Relaxed surfaces of CdIn4Sb4S (Imm2)

Miller indices refer to the conventional cell with roughly a = 4.5 Å, b = 22.6 Å, c = 6.4 Å. A slab's termination, or an adsorbate's site, needn't be the most stable one. Unless it was free, the lattice is the bulk crystal's, which may come from another functional.

A (010) slab (1 Cd, 4 In, 1 S and 4 Sb atoms), relaxed in r2SCAN with the first 2 atoms held:
10
Lattice="4.5751 0 0 0 6.3846 0 0 0 23.4419" pbc="T T F"
Sb 0 1.792 11.977
In 2.288 3.426 11.993
Sb 0 1.678 6.93
In 2.288 3.044 7.82
In 0 0.411 9.485
Sb 2.288 5.122 9.715
S 2.288 4.945 14.107
Cd 0 0.089 14.276
In 2.288 2.933 15.672
Sb 0 1.674 16.639

A (152) slab (5 Cd, 20 In, 5 S and 20 Sb atoms), relaxed in r2SCAN with the first 10 atoms held:
50
Lattice="11.1575 0 0 3.8013 13.0945 0 0 0 23.7566" pbc="T T F"
Cd 7.433 10.493 11.725
S 4.742 10.422 11.847
In 3.886 12.873 11.845
Sb 12.232 12.903 11.826
Sb 4.793 2.39 11.912
In 7.612 2.497 12.022
In 3.909 5.067 11.995
Sb 12.248 5.216 12.032
Sb 8.48 7.891 11.957
In 11.291 7.89 11.991
Sb 4.672 2.272 7.04
Sb 12.154 4.915 7.053
Sb 8.482 7.721 7.097
Sb 4.637 10.242 7.118
S 12.039 13.005 7.443
Cd 14.525 12.607 7.847
In 3.661 4.784 7.91
In 11.151 7.374 7.922
In 7.301 10.134 7.939
In 7.288 2.129 7.966
In 3.827 1.132 9.516
Cd 11.093 11.762 9.496
Sb 1.017 1.154 9.57
In 11.457 3.886 9.636
In 7.717 6.529 9.578
In 3.915 9.2 9.639
S 8.429 11.738 9.589
Sb 8.615 3.835 9.715
Sb 12.244 9.216 9.703
Sb 4.878 6.518 9.752
Sb 8.55 11.689 14.01
S 12.234 9.167 14.051
Cd 3.776 9.263 14.122
Sb 1.044 1.136 14.176
In 7.534 6.513 14.244
Sb 4.723 6.59 14.22
In 11.379 11.633 14.21
Sb 8.51 3.862 14.343
In 3.874 1.245 14.381
In 11.351 3.856 14.399
Cd 11.105 7.493 15.688
In 7.236 9.99 15.756
In 3.642 12.513 16.024
In 7.216 2.052 16.066
In 3.522 4.853 16.055
S 8.556 7.876 16.139
Sb 4.637 10.02 16.743
Sb 12.007 5.143 16.837
Sb 12.089 12.626 16.778
Sb 4.56 2.374 16.903

A (100) slab (5 Cd, 20 In, 5 S and 20 Sb atoms), relaxed in r2SCAN:
50
Lattice="6.3846 0 0 0 22.6829 0 0 0 23.5302" pbc="T T F"
Sb 2.034 6.923 6.827
Sb 2.034 15.76 6.827
Sb 1.91 2.137 6.876
Sb 1.91 20.546 6.876
S 1.646 11.341 7.437
In 0.716 4.538 7.638
In 0.716 18.144 7.638
In 0.56 9.083 7.785
In 0.56 13.6 7.785
Cd 0.366 0 7.875
In 3.241 2.103 9.354
In 3.36 6.72 9.368
In 3.36 15.963 9.368
In 3.241 20.58 9.354
Sb 4.961 4.405 9.454
Sb 4.796 9.15 9.519
Sb 4.796 13.533 9.519
Sb 4.961 18.278 9.454
S 4.785 0 9.573
Cd 3.06 11.341 9.598
Cd 6.26 0 11.765
Sb 1.729 2.151 11.765
In 0.202 4.528 11.765
Sb 1.814 6.87 11.765
In 0.119 9.132 11.765
S 1.542 11.341 11.765
In 0.119 13.551 11.765
Sb 1.814 15.813 11.765
In 0.202 18.155 11.765
Sb 1.729 20.532 11.765
Cd 3.06 11.341 13.933
S 4.785 0 13.957
Sb 4.796 9.15 14.011
Sb 4.796 13.533 14.011
Sb 4.961 4.405 14.076
Sb 4.961 18.278 14.076
In 3.241 2.103 14.176
In 3.36 6.72 14.162
In 3.36 15.963 14.162
In 3.241 20.58 14.176
Cd 0.366 0 15.655
In 0.56 9.083 15.745
In 0.56 13.6 15.745
In 0.716 4.538 15.892
In 0.716 18.144 15.892
S 1.646 11.341 16.093
Sb 1.91 2.137 16.654
Sb 2.034 6.923 16.703
Sb 2.034 15.76 16.703
Sb 1.91 20.546 16.654

A (110) slab (3 Cd, 12 In, 3 S and 12 Sb atoms), relaxed in r2SCAN with the first 12 atoms held:
30
Lattice="6.3846 0 0 -3.1923 11.5699 0 0 0 27.3805" pbc="T T F"
Sb 1.906 6.788 11.221
In 0.234 9.038 11.675
S 1.731 11.118 12.094
In 3.426 1.627 12.514
Sb 5.098 3.878 12.968
In 3.554 6.191 13.434
Sb -1.4 8.57 13.914
Cd 3.154 10.665 14.337
Sb 1.792 1.191 14.759
In 0.361 3.57 15.239
Sb 1.906 5.883 15.706
In 0.234 8.133 16.16
S 5.058 0.387 7.919
In 1.457 9.316 7.856
Sb -1.018 4.835 8.101
In 3.97 2.47 8.647
In 3.907 6.943 9.257
Sb -1.219 9.445 9.275
Cd -3.065 11.45 9.961
Sb 1.77 2.135 10.305
In 0.275 4.522 10.664
S 1.627 10.368 16.441
In 3.308 0.897 17.094
Sb 4.95 3.163 17.433
In 3.532 5.629 18.03
Cd 3.333 10.915 18.128
Sb -0.735 7.44 18.783
In 0.779 3.098 19.159
Sb 2.021 0.55 19.62
Sb 1.33 5.734 19.957
